Relaxed crystal structures

Mn2GeO4 (Pnma), relaxed in HSE06:
{"group": "Pnma", "cell": {"a": 10.725, "b": 6.305, "c": 5.057}, "sites": [["Mn", "4a", 0, 0, 0], ["Mn", "4c", 0.2801, 0.25, 0.9895], ["Ge", "4c", 0.0964, 0.25, 0.4339], ["O", "4c", 0.0935, 0.25, 0.7774], ["O", "4c", 0.4465, 0.25, 0.2198], ["O", "8d", 0.1644, 0.0295, 0.2753]]}

MnGeO4 (I41md), relaxed in r2SCAN:
{"group": "I4_1md", "cell": {"a": 6.212, "c": 5.759}, "sites": [["Mn", "4a", 0, 0, 0], ["Ge", "4a", 0, 0, 0.499], ["O", "8b", 0, 0.306, -0.0002], ["O", "8b", 0, 0.3056, 0.5011]]}

Fe2GeO5 (C2/c), relaxed in r2SCAN:
{"group": "C2/c", "cell": {"a": 10.092, "b": 4.936, "c": 6.895, "beta": 111.21}, "sites": [["Fe", "8f", 0.1386, 0.4946, 0.238], ["Ge", "4a", 0, 0, 0], ["O", "8f", 0.9172, 0.3265, 0.043], ["O", "8f", 0.1802, 0.1511, 0.1448], ["O", "4e", 0, 0.8226, 0.25]]}

Fe2GeO5 (Cc), relaxed in r2SCAN:
{"group": "Cc", "cell": {"a": 9.874, "b": 5.029, "c": 6.941, "beta": 110.63}, "sites": [["Fe", "4a", 0, 0.0054, 0], ["Fe", "4a", 0.8598, 0.4972, 0.2847], ["Ge", "4a", 0.1275, 0.5009, 0.2254], ["O", "4a", 0.9253, 0.3488, 0.0699], ["O", "4a", 0.0941, 0.3455, 0.4586], ["O", "4a", 0.1863, 0.1746, 0.1625], ["O", "4a", 0.8047, 0.1443, 0.3484], ["O", "4a", 0.0095, 0.7932, 0.2522]]}

Fe2GeO5 (P21/c), relaxed in r2SCAN:
{"group": "P2_1/c", "cell": {"a": 9.253, "b": 4.974, "c": 7.161, "beta": 109.98}, "sites": [["Fe", "4e", 0.0127, 0.2533, 0.1033], ["Fe", "4e", 0.2815, 0.2499, 0.4753], ["Ge", "4e", 0.3588, 0.7502, 0.7134], ["O", "4e", 0.055, 0.108, 0.3614], ["O", "4e", 0.1652, 0.5579, 0.5606], ["O", "4e", 0.2515, 0.069, 0.7265], ["O", "4e", 0.3511, 0.6121, 0.9549], ["O", "4e", 0.4535, 0.0673, 0.165]]}

Cr2Ge3O9 (C2/c), relaxed in r2SCAN:
{"group": "C2/c", "cell": {"a": 16.341, "b": 4.905, "c": 6.95, "beta": 107.23}, "sites": [["Cr", "8f", 0.0721, 0.4933, 0.8959], ["Ge", "4a", 0, 0, 0], ["Ge", "8f", 0.2187, -0.0053, 0.0726], ["O", "4e", 0, 0.185, 0.25], ["O", "8f", 0.0453, 0.6722, 0.1232], ["O", "8f", 0.1083, 0.1454, 0.025], ["O", "8f", 0.1772, 0.6759, 0.9265], ["O", "8f", 0.2246, 0.8231, 0.3222]]}

GeV2O5 (C2/c), relaxed in r2SCAN:
{"group": "C2/c", "cell": {"a": 10.052, "b": 5.059, "c": 6.878, "beta": 112.66}, "sites": [["V", "8f", 0.1316, 0.4925, 0.2276], ["Ge", "4a", 0, 0, 0], ["O", "8f", 0.9241, 0.3291, 0.0504], ["O", "8f", 0.1828, 0.1402, 0.1531], ["O", "4e", 0, 0.8215, 0.25]]}

Cr2GeO5 (P-1), relaxed in r2SCAN:
{"group": "P-1", "cell": {"a": 7.446, "b": 8.263, "c": 5.801, "alpha": 90.68, "beta": 100.91, "gamma": 105.98}, "sites": [["Cr", "2i", 0.3164, 0.7035, 0.4552], ["Cr", "2i", 0.2996, 0.7001, 0.9507], ["Cr", "2i", 0.0981, 0.3883, 0.6429], ["Cr", "2i", 0.1021, 0.911, 0.1565], ["Ge", "2i", 0.2976, 0.0621, 0.706], ["Ge", "2i", 0.2939, 0.3346, 0.1894], ["O", "2i", 0.1025, 0.1481, 0.1325], ["O", "2i", 0.1157, 0.6787, 0.1738], ["O", "2i", 0.2822, 0.457, 0.9449], ["O", "2i", 0.2887, 0.9356, 0.9468], ["O", "2i", 0.1035, 0.1501, 0.661], ["O", "2i", 0.1158, 0.6306, 0.6406], ["O", "2i", 0.2871, 0.4536, 0.4386], ["O", "2i", 0.2931, 0.94, 0.4551], ["O", "2i", 0.5025, 0.2674, 0.2428], ["O", "2i", 0.5028, 0.2374, 0.7574]]}
